Relaxed structures: I41/amd Sn(100) on P-6m2 WN(0001)

3 cells of Sn(100) on 8 of WN(0001), with [010] along [11-20]; the film is strained by +3.1% and −2.5% in the plane and +0.6% along its normal. The learned potential PET-MAD placed the film on the substrate, for up to three pairs of terminations. DFT then relaxed up to 6 Å on each side of the interface, with the rest of the substrate held and the rest of the film rigid, and the same atoms of each slab alone.

The interface (N32Sn24W32), relaxed in r2SCAN+rVV10:
88
Lattice="5.6898 0 0 0 9.855 0 0 0 34.56" pbc="T T F"
N 0.006 1.647 6.744
N 2.851 1.647 6.744
N 1.429 4.111 6.744
N 4.274 4.111 6.744
N 0.006 6.575 6.744
N 2.851 6.575 6.744
N 1.429 9.039 6.744
N 4.274 9.039 6.744
W 0.005 0.004 7.873
W 2.85 0.004 7.873
W 1.428 2.468 7.873
W 4.273 2.468 7.873
W 0.005 4.932 7.873
W 2.85 4.932 7.873
W 1.428 7.395 7.873
W 4.273 7.395 7.873
N 0.003 1.645 9.411
N 2.847 1.645 9.411
N 1.425 4.109 9.411
N 4.27 4.109 9.411
N 0.003 6.572 9.411
N 2.847 6.572 9.411
N 1.425 9.036 9.411
N 4.27 9.036 9.411
W 0.001 0.002 10.782
W 2.846 0.002 10.782
W 1.424 2.466 10.782
W 4.269 2.466 10.782
W 0.001 4.93 10.782
W 2.846 4.93 10.782
W 1.424 7.393 10.782
W 4.269 7.393 10.782
N 0.003 1.649 12.215
N 2.846 1.649 12.213
N 1.425 4.119 12.212
N 4.27 4.117 12.212
N 2.846 6.577 12.198
N 5.688 6.579 12.217
N 1.426 9.043 12.212
N 4.267 9.046 12.215
W 1.432 2.486 13.646
W 4.265 2.475 13.646
W 1.411 7.401 13.648
W 4.272 7.411 13.649
W 0.009 9.839 13.649
W 0 4.927 13.67
W 2.852 4.918 13.654
W 2.847 9.842 13.67
N 0.016 1.642 15.062
N 2.847 1.648 15.06
N 1.425 4.141 15.061
N 4.278 4.115 15.073
N 2.832 6.581 15.057
N 5.671 6.578 15.078
N 1.431 9.043 15.078
N 4.266 9.056 15.085
W 0.009 0.031 16.525
W 4.285 2.449 16.49
W 1.439 2.506 16.487
W 2.866 4.928 16.532
W 1.403 7.405 16.508
W 4.224 7.413 16.509
W 2.838 0.015 16.579
W 5.682 4.948 16.597
Sn 4.414 0.682 18.923
Sn 1.521 1.171 18.907
Sn 4.372 3.802 18.901
Sn 1.573 4.313 18.92
Sn 5.53 6.917 18.876
Sn 2.686 7.952 18.888
Sn 1.803 1.455 21.849
Sn 4.65 3.512 21.846
Sn 1.832 4.748 21.846
Sn 4.926 6.772 21.797
Sn 2.081 8.056 21.808
Sn 4.677 0.225 21.85
Sn 4.731 0.258 24.845
Sn 1.886 1.438 24.847
Sn 4.731 3.543 24.845
Sn 1.886 4.723 24.847
Sn 4.731 6.828 24.845
Sn 1.886 8.008 24.847
Sn 1.888 1.809 27.805
Sn 4.734 3.185 27.805
Sn 1.888 5.094 27.805
Sn 4.734 6.47 27.805
Sn 1.888 8.379 27.805
Sn 4.734 9.755 27.805

The strained slab of I41/amd Sn(100) alone (Sn24), relaxed in r2SCAN+rVV10:
24
Lattice="5.6898 0 0 0 9.855 0 0 0 22.4" pbc="T T F"
Sn 4.75 0.038 6.821
Sn 1.906 1.519 6.822
Sn 4.751 3.323 6.82
Sn 1.906 4.804 6.823
Sn 4.75 6.608 6.819
Sn 1.906 8.089 6.823
Sn 1.905 1.723 9.715
Sn 4.75 3.119 9.713
Sn 1.905 5.008 9.715
Sn 4.75 6.404 9.713
Sn 1.905 8.293 9.715
Sn 4.75 9.688 9.714
Sn 4.751 0.187 12.67
Sn 1.906 1.367 12.672
Sn 4.751 3.472 12.67
Sn 1.906 4.652 12.672
Sn 4.751 6.757 12.67
Sn 1.906 7.937 12.672
Sn 1.908 1.738 15.629
Sn 4.754 3.114 15.63
Sn 1.908 5.023 15.629
Sn 4.754 6.399 15.63
Sn 1.908 8.308 15.629
Sn 4.754 9.684 15.63

The interface (N32Sn24W32), relaxed in r2SCAN+rVV10:
88
Lattice="5.6898 0 0 0 9.855 0 0 0 34.56" pbc="T T F"
W 0.006 0.006 6.822
W 2.851 0.006 6.822
W 1.429 2.47 6.822
W 4.274 2.47 6.822
W 0.006 4.934 6.822
W 2.851 4.934 6.822
W 1.429 7.398 6.822
W 4.274 7.398 6.822
N 0.008 1.647 8.249
N 2.853 1.647 8.249
N 1.43 4.111 8.249
N 4.275 4.111 8.249
N 0.008 6.575 8.249
N 2.853 6.575 8.249
N 1.43 9.038 8.249
N 4.275 9.038 8.249
W 0.009 0.005 9.624
W 2.854 0.005 9.624
W 1.431 2.469 9.624
W 4.276 2.469 9.624
W 0.009 4.932 9.624
W 2.854 4.932 9.624
W 1.431 7.396 9.624
W 4.276 7.396 9.624
N 0.003 1.644 11.073
N 2.848 1.644 11.073
N 1.426 4.108 11.073
N 4.271 4.108 11.073
N 0.003 6.572 11.073
N 2.848 6.572 11.073
N 1.426 9.035 11.073
N 4.271 9.035 11.073
W 0.007 0 12.505
W 2.843 0.001 12.506
W 1.426 2.456 12.509
W 4.268 2.455 12.505
W 0.001 4.915 12.488
W 2.848 4.914 12.487
W 1.424 7.391 12.486
W 4.27 7.39 12.48
N 1.424 4.099 13.927
N 4.272 4.097 13.927
N 0.004 6.564 13.902
N 2.84 6.562 13.899
N 1.427 9.037 13.946
N 4.269 9.037 13.931
N 0.004 1.642 13.955
N 2.842 1.643 13.957
W 0 4.93 15.346
W 2.849 4.927 15.34
W 1.423 7.385 15.346
W 4.265 7.375 15.312
W 1.422 2.467 15.394
W 4.268 2.46 15.382
W 0.003 9.842 15.382
W 2.848 9.844 15.387
N 2.843 1.644 16.61
N 5.686 1.635 16.608
N 4.273 4.121 16.581
N 1.427 4.151 16.592
N 2.837 6.563 16.562
N 5.687 6.576 16.565
N 1.429 9.015 16.599
N 4.274 8.992 16.592
Sn 1.517 5.372 18.527
Sn 4.367 7.686 18.451
Sn 5.646 1.547 18.841
Sn 2.803 1.678 18.845
Sn 4.35 4.393 18.812
Sn 1.51 8.67 18.827
Sn 4.425 0.751 21.772
Sn 1.58 2.518 21.765
Sn 4.413 4.029 21.838
Sn 1.581 5.697 21.757
Sn 4.433 7.442 21.764
Sn 1.572 9.103 21.845
Sn 4.416 1.047 24.802
Sn 1.571 2.227 24.804
Sn 4.416 4.332 24.802
Sn 1.571 5.512 24.804
Sn 4.416 7.617 24.802
Sn 1.571 8.796 24.804
Sn 4.419 0.688 27.762
Sn 1.574 2.598 27.761
Sn 4.419 3.973 27.762
Sn 1.574 5.883 27.761
Sn 4.419 7.258 27.762
Sn 1.574 9.168 27.761
